Relaxed surfaces of Sb3Te2 (R-3m)

Miller indices refer to the conventional cell with roughly a = 4.3 Å, c = 29.8 Å. A slab's termination, or an adsorbate's site, needn't be the most stable one. Unless it was free, the lattice is the bulk crystal's, which may come from another functional.

A (01-18) slab with N added as an adsorbate (1 N, 18 Sb and 12 Te atoms), relaxed in RPBE with the first 16 atoms held:
31
Lattice="8.6086 0 0 0 14.4115 0 0 0 21.5151" pbc="T T F"
Te 0 13.911 6.087
Te 4.304 13.911 6.087
Sb 2.152 1.763 6.471
Sb 6.456 1.763 6.471
Te 0 3.842 6.974
Te 4.304 3.842 6.974
Sb 2.152 6.515 7.643
Sb 6.456 6.515 7.643
Sb 0 8.487 8.24
Sb 4.304 8.487 8.24
Te 2.152 11.191 8.589
Te 6.456 11.191 8.589
Sb 0 13.396 8.974
Sb 4.304 13.396 8.974
Te 2.152 1.19 9.359
Te 6.456 1.19 9.359
Sb 4.386 3.735 9.979
Sb 0 3.79 10.032
Sb 2.19 5.708 10.401
Sb 6.478 5.748 10.386
Te 0.013 8.443 11.071
Te 4.293 8.435 11.092
Sb 6.306 10.627 11.349
Sb 2.195 10.698 11.384
Te 4.313 12.822 12.167
Te 0.04 12.751 12.368
Sb 1.52 0.705 12.555
Sb 5.258 3.074 12.993
Sb 8.036 3.664 13.02
N 8.363 1.573 13.198
Sb 6.56 0.537 13.509

A (01-18) slab with N added as an adsorbate (1 N, 18 Sb and 12 Te atoms), relaxed in RPBE with the first 16 atoms held:
31
Lattice="8.6086 0 0 0 14.4115 0 0 0 21.5151" pbc="T T F"
Sb 0 2.957 6.006
Sb 4.304 2.957 6.006
Sb 2.152 1.09 6.534
Sb 6.456 1.09 6.534
Te 0 12.807 6.84
Te 4.304 12.807 6.84
Sb 2.152 10.819 7.586
Sb 6.456 10.819 7.586
Te 0 8.47 7.954
Te 4.304 8.47 7.954
Sb 2.152 5.914 8.589
Sb 6.456 5.914 8.589
Sb 0 3.896 8.795
Sb 4.304 3.896 8.795
Te 2.152 1.19 9.656
Te 6.456 1.19 9.656
Sb 4.321 13.454 9.903
Sb 8.592 13.454 9.903
Te 6.456 11.267 10.427
Te 2.152 11.35 10.411
Sb 0.228 8.734 10.792
Sb 4.076 8.734 10.792
N 2.152 8.189 11.366
Sb 2.152 6.075 11.451
Sb 6.456 6.066 11.522
Te 4.468 3.953 12.279
Te 8.444 3.953 12.279
Sb 6.456 1.793 12.593
Sb 2.152 1.264 12.704
Te 0.019 13.792 12.918
Te 4.285 13.792 12.918

A (01-18) slab (18 Sb and 12 Te atoms), relaxed in RPBE with the first 16 atoms held:
30
Lattice="8.6086 0 0 0 14.4115 0 0 0 21.5151" pbc="T T F"
Te 0 13.911 6.087
Te 4.304 13.911 6.087
Sb 2.152 1.763 6.471
Sb 6.456 1.763 6.471
Te 0 3.842 6.974
Te 4.304 3.842 6.974
Sb 2.152 6.515 7.643
Sb 6.456 6.515 7.643
Sb 0 8.487 8.24
Sb 4.304 8.487 8.24
Te 2.152 11.191 8.589
Te 6.456 11.191 8.589
Sb 0 13.396 8.974
Sb 4.304 13.396 8.974
Te 2.152 1.19 9.359
Te 6.456 1.19 9.359
Sb 4.359 3.672 9.869
Sb 0.052 3.764 9.958
Sb 2.23 5.679 10.372
Sb 6.481 5.672 10.367
Te 8.566 8.346 11.069
Te 4.345 8.475 11.106
Sb 2.072 10.431 11.299
Sb 6.359 10.691 11.38
Te 4.285 12.637 12.358
Te 0.109 13.036 12.549
Sb 1.774 0.962 12.594
Sb 5.904 2.204 12.722
Sb 8.574 3.101 12.928
Sb 6.317 14.061 13.823

A (01-18) slab with CO added as an adsorbate (1 C, 1 O, 18 Sb and 12 Te atoms), relaxed in RPBE with the first 16 atoms held:
32
Lattice="8.6086 0 0 0 14.4115 0 0 0 21.5151" pbc="T T F"
Te 0 13.911 6.087
Te 4.304 13.911 6.087
Sb 2.152 1.763 6.471
Sb 6.456 1.763 6.471
Te 0 3.842 6.974
Te 4.304 3.842 6.974
Sb 2.152 6.515 7.643
Sb 6.456 6.515 7.643
Sb 0 8.487 8.24
Sb 4.304 8.487 8.24
Te 2.152 11.191 8.589
Te 6.456 11.191 8.589
Sb 0 13.396 8.974
Sb 4.304 13.396 8.974
Te 2.152 1.19 9.359
Te 6.456 1.19 9.359
Sb 0 3.773 9.984
Sb 4.304 3.773 9.984
Sb 2.152 5.743 10.412
Sb 6.457 5.742 10.412
Te 0 8.388 11.049
Te 4.304 8.387 11.049
Sb 2.152 10.759 11.424
Sb 6.457 10.759 11.424
Te 0 12.748 12.164
Te 4.304 12.748 12.163
Sb 2.152 1.093 12.495
Sb 6.456 1.092 12.494
Sb 0 2.97 12.879
Sb 4.305 2.971 12.879
C 8.527 3.153 17.575
O 0.551 3.979 18.042

A (01-18) slab with CO added as an adsorbate (1 C, 1 O, 18 Sb and 12 Te atoms), relaxed in RPBE with the first 16 atoms held:
32
Lattice="8.6086 0 0 0 14.4115 0 0 0 21.5151" pbc="T T F"
Sb 0 2.957 6.006
Sb 4.304 2.957 6.006
Sb 2.152 1.09 6.534
Sb 6.456 1.09 6.534
Te 0 12.807 6.84
Te 4.304 12.807 6.84
Sb 2.152 10.819 7.586
Sb 6.456 10.819 7.586
Te 0 8.47 7.954
Te 4.304 8.47 7.954
Sb 2.152 5.914 8.589
Sb 6.456 5.914 8.589
Sb 0 3.896 8.795
Sb 4.304 3.896 8.795
Te 2.152 1.19 9.656
Te 6.456 1.19 9.656
Sb 0 13.42 10.058
Sb 4.304 13.42 10.058
Te 2.152 11.25 10.43
Te 6.456 11.251 10.43
Sb 0.001 8.522 10.772
Sb 4.303 8.522 10.772
Sb 2.152 6.548 11.369
Sb 6.456 6.549 11.368
Te 0 3.848 12.07
Te 4.304 3.848 12.071
Sb 2.152 1.784 12.551
Sb 6.457 1.786 12.551
Te 0 13.919 12.937
Te 4.305 13.92 12.937
C 2.29 10.158 15.194
O 2.277 10.778 16.15

A (01-18) slab with CO2H added as an adsorbate (1 C, 1 H, 2 O, 18 Sb and 12 Te atoms), relaxed in RPBE with the first 16 atoms held:
34
Lattice="8.6086 0 0 0 14.4115 0 0 0 21.5151" pbc="T T F"
Te 0 13.911 6.087
Te 4.304 13.911 6.087
Sb 2.152 1.763 6.471
Sb 6.456 1.763 6.471
Te 0 3.842 6.974
Te 4.304 3.842 6.974
Sb 2.152 6.515 7.643
Sb 6.456 6.515 7.643
Sb 0 8.487 8.24
Sb 4.304 8.487 8.24
Te 2.152 11.191 8.589
Te 6.456 11.191 8.589
Sb 0 13.396 8.974
Sb 4.304 13.396 8.974
Te 2.152 1.19 9.359
Te 6.456 1.19 9.359
Sb 4.303 3.784 10.035
Sb 0.006 3.785 10.052
Sb 2.155 5.752 10.422
Sb 6.454 5.766 10.425
Te 0.009 8.435 11.06
Te 4.294 8.424 11.056
Sb 6.481 10.738 11.422
Sb 2.151 10.81 11.43
Te 4.298 12.818 12.17
Te 8.605 12.788 12.158
Sb 6.483 1.134 12.48
Sb 2.179 1.151 12.771
Sb 4.394 3.054 12.946
Sb 8.567 3.06 12.957
H 3.393 13.644 14.654
C 2.14 0.637 15.042
O 2.936 14.024 15.439
O 1.439 1.244 15.811

A (01-18) slab with CO2H added as an adsorbate (1 C, 1 H, 2 O, 18 Sb and 12 Te atoms), relaxed in RPBE with the first 16 atoms held:
34
Lattice="8.6086 0 0 0 14.4115 0 0 0 21.5151" pbc="T T F"
Sb 0 2.957 6.006
Sb 4.304 2.957 6.006
Sb 2.152 1.09 6.534
Sb 6.456 1.09 6.534
Te 0 12.807 6.84
Te 4.304 12.807 6.84
Sb 2.152 10.819 7.586
Sb 6.456 10.819 7.586
Te 0 8.47 7.954
Te 4.304 8.47 7.954
Sb 2.152 5.914 8.589
Sb 6.456 5.914 8.589
Sb 0 3.896 8.795
Sb 4.304 3.896 8.795
Te 2.152 1.19 9.656
Te 6.456 1.19 9.656
Sb 0.031 13.427 10.075
Sb 4.272 13.433 10.052
Te 2.155 11.242 10.428
Te 6.454 11.251 10.434
Sb 4.315 8.511 10.775
Sb 8.602 8.509 10.78
Sb 6.466 6.518 11.383
Sb 2.161 6.553 11.364
Te 8.605 3.826 12.188
Te 4.274 3.819 12.369
Sb 6.466 1.895 12.53
Sb 2.135 1.581 12.823
Te 0.028 13.852 12.983
Te 4.263 13.868 12.965
H 3.415 3.241 14.877
C 2.072 1.898 15.144
O 2.913 2.839 15.628
O 1.318 1.266 15.838

A (01-18) slab with CO2H added as an adsorbate (1 C, 1 H, 2 O, 18 Sb and 12 Te atoms), relaxed in RPBE with the first 16 atoms held:
34
Lattice="8.6086 0 0 0 14.4115 0 0 0 21.5151" pbc="T T F"
Sb 0 2.957 6.006
Sb 4.304 2.957 6.006
Sb 2.152 1.09 6.534
Sb 6.456 1.09 6.534
Te 0 12.807 6.84
Te 4.304 12.807 6.84
Sb 2.152 10.819 7.586
Sb 6.456 10.819 7.586
Te 0 8.47 7.954
Te 4.304 8.47 7.954
Sb 2.152 5.914 8.589
Sb 6.456 5.914 8.589
Sb 0 3.896 8.795
Sb 4.304 3.896 8.795
Te 2.152 1.19 9.656
Te 6.456 1.19 9.656
Sb 4.305 13.382 9.959
Sb 8.607 13.413 10.014
Te 6.46 11.247 10.415
Te 2.148 11.253 10.415
Sb 0.014 8.501 10.781
Sb 4.293 8.512 10.783
Sb 2.165 6.523 11.371
Sb 6.456 6.561 11.355
Te 4.323 3.688 12.115
Te 8.581 3.78 12.315
Sb 6.384 1.483 12.618
Sb 2.273 1.565 12.616
Te 4.287 13.739 12.931
Te 0 13.763 12.911
H 6.499 4.414 14.174
C 8.4 4.51 14.453
O 7.127 4.662 14.888
O 0.75 4.749 15.137

A (01-12) slab (12 Sb and 8 Te atoms), relaxed in r2SCAN+rVV10:
20
Lattice="4.2221 0 0 0 10.4068 0 0 0 27.6858" pbc="T T F"
Sb 0 2.628 7.177
Te 2.111 0.704 7.351
Sb 0 8.702 8.702
Te 2.111 6.743 9.086
Sb 0 3.848 9.795
Sb 2.111 2.113 10.726
Te 0 9.889 11.251
Sb 2.111 7.822 12.151
Te 0 5.796 12.86
Sb 2.111 3.105 13.429
Sb 0 1.307 14.257
Te 2.111 9.023 14.826
Sb 0 6.997 15.535
Te 2.111 4.929 16.435
Sb 0 2.299 16.96
Sb 2.111 0.563 17.891
Te 0 8.076 18.6
Sb 2.111 6.116 18.984
Te 0 3.708 20.335
Sb 2.111 1.784 20.509

A (01-12) slab with Sb beyond the crystal's formula (13 Sb and 8 Te atoms), relaxed in r2SCAN+rVV10:
21
Lattice="4.2221 0 0 0 10.4068 0 0 0 28.4988" pbc="T T F"
Sb 0 0.533 7.147
Te 2.111 9.016 7.211
Sb 0 6.291 8.724
Sb 2.111 4.405 9.293
Te 0 1.359 9.867
Sb 2.111 9.664 10.605
Te 0 7.568 11.364
Sb 2.111 4.913 12.14
Sb 0 3.072 12.851
Te 2.111 0.267 13.299
Sb 0 8.694 14.249
Te 2.111 6.714 15.2
Sb 0 3.909 15.648
Sb 2.111 2.068 16.359
Te 0 9.82 17.135
Sb 2.111 7.724 17.894
Te 0 5.622 18.632
Sb 2.111 2.576 19.206
Sb 0 0.69 19.775
Te 2.111 8.372 21.287
Sb 0 6.448 21.351

A (01-12) slab with Sb2 beyond the crystal's formula (20 Sb and 12 Te atoms), relaxed in r2SCAN+rVV10:
32
Lattice="4.2221 0 0 0 20.8136 0 0 0 27.6858" pbc="T T F"
Sb 0 3.046 7.247
Te 2.111 1.12 7.293
Te 2.111 17.512 8.528
Sb 0 19.442 8.452
Sb 0 4.142 9.929
Sb 0 14.891 10.108
Sb 2.111 13.062 10.623
Sb 2.111 2.37 10.772
Te 0 20.367 11.14
Te 0 10.102 11.447
Sb 2.111 8.143 12.012
Sb 2.111 18.302 12.015
Te 0 16.198 12.796
Te 0 5.964 13.04
Sb 2.111 3.157 13.53
Sb 2.111 13.585 13.547
Sb 0 11.64 14.139
Sb 0 1.255 14.156
Te 2.111 19.261 14.645
Te 2.111 9.027 14.889
Sb 0 6.923 15.671
Sb 0 17.082 15.674
Te 2.111 15.123 16.239
Te 2.111 4.859 16.546
Sb 0 2.042 16.913
Sb 0 12.163 17.062
Sb 2.111 10.334 17.578
Sb 2.111 0.27 17.757
Sb 2.111 5.783 19.234
Te 0 7.713 19.158
Sb 2.111 1.366 20.439
Te 0 3.292 20.393

A (01-12) slab (18 Sb and 12 Te atoms), relaxed in r2SCAN+rVV10:
30
Lattice="8.4441 0 0 0 10.4068 0 0 0 24.9441" pbc="T T F"
Sb 0.017 0.158 7.212
Te 2.231 8.909 7.718
Te 6.241 8.893 7.716
Sb 4.257 6.125 8.78
Sb 8.437 6.208 8.79
Sb 2.103 4.251 9.333
Sb 6.373 4.272 9.267
Te 0.011 1.391 9.746
Te 4.239 1.408 9.999
Sb 6.277 9.721 10.456
Sb 2.206 9.759 10.461
Te 4.243 7.598 11.221
Te 8.432 7.524 11.288
Sb 2.132 4.805 12.133
Sb 6.329 4.92 12.16
Sb 4.226 2.917 12.784
Sb 8.423 3.033 12.811
Te 6.312 0.24 13.723
Te 2.123 0.314 13.656
Sb 4.279 8.524 14.488
Sb 8.349 8.485 14.483
Te 6.316 6.429 14.945
Te 2.1 6.446 15.199
Sb 0.008 3.587 15.611
Sb 4.182 3.565 15.677
Sb 2.118 1.629 16.154
Sb 6.298 1.713 16.164
Te 8.324 9.335 17.226
Te 4.315 9.351 17.228
Sb 2.094 7.679 17.732

A (01-12) slab with SbTe2 beyond the crystal's formula (16 Sb and 12 Te atoms), relaxed in r2SCAN+rVV10:
28
Lattice="8.4441 0 0 0 10.4068 0 0 0 24.1311" pbc="T T F"
Sb 0 2.52 7.169
Te 2.147 0.832 7.812
Te 6.297 0.832 7.812
Sb 0 9.147 8.619
Sb 4.222 8.72 8.655
Te 2.071 6.934 9.168
Te 6.374 6.934 9.168
Sb 0 3.949 9.752
Sb 4.222 4.159 9.993
Sb 2.16 2.263 10.627
Sb 6.284 2.263 10.627
Te 0 9.96 11.38
Te 4.222 10.007 11.434
Sb 2.089 7.837 12.066
Sb 6.355 7.837 12.066
Te 4.222 5.668 12.697
Te 0 5.715 12.751
Sb 2.16 3.006 13.504
Sb 6.284 3.006 13.504
Sb 4.222 1.109 14.138
Sb 0 1.319 14.379
Te 2.071 8.741 14.963
Te 6.374 8.741 14.963
Sb 0 6.528 15.512
Sb 4.222 6.955 15.476
Te 2.147 4.436 16.32
Te 6.297 4.436 16.32
Sb 0 2.748 16.962

A (01-12) slab with Sb2 beyond the crystal's formula (11 Sb and 6 Te atoms), relaxed in r2SCAN+rVV10:
17
Lattice="4.2221 0 0 0 10.4068 0 0 0 25.757" pbc="T T F"
Sb 0 6.661 7.319
Sb 2.111 4.774 7.809
Te 0 1.729 8.733
Sb 2.111 10.031 9.249
Te 0 7.832 9.945
Sb 2.111 5.056 10.675
Sb 0 3.144 11.227
Te 2.111 0.327 12.035
Sb 0 8.694 12.879
Te 2.111 6.654 13.722
Sb 0 3.837 14.53
Sb 2.111 1.925 15.082
Te 0 9.556 15.812
Sb 2.111 7.357 16.508
Te 0 5.252 17.024
Sb 2.111 2.207 17.948
Sb 0 0.32 18.438
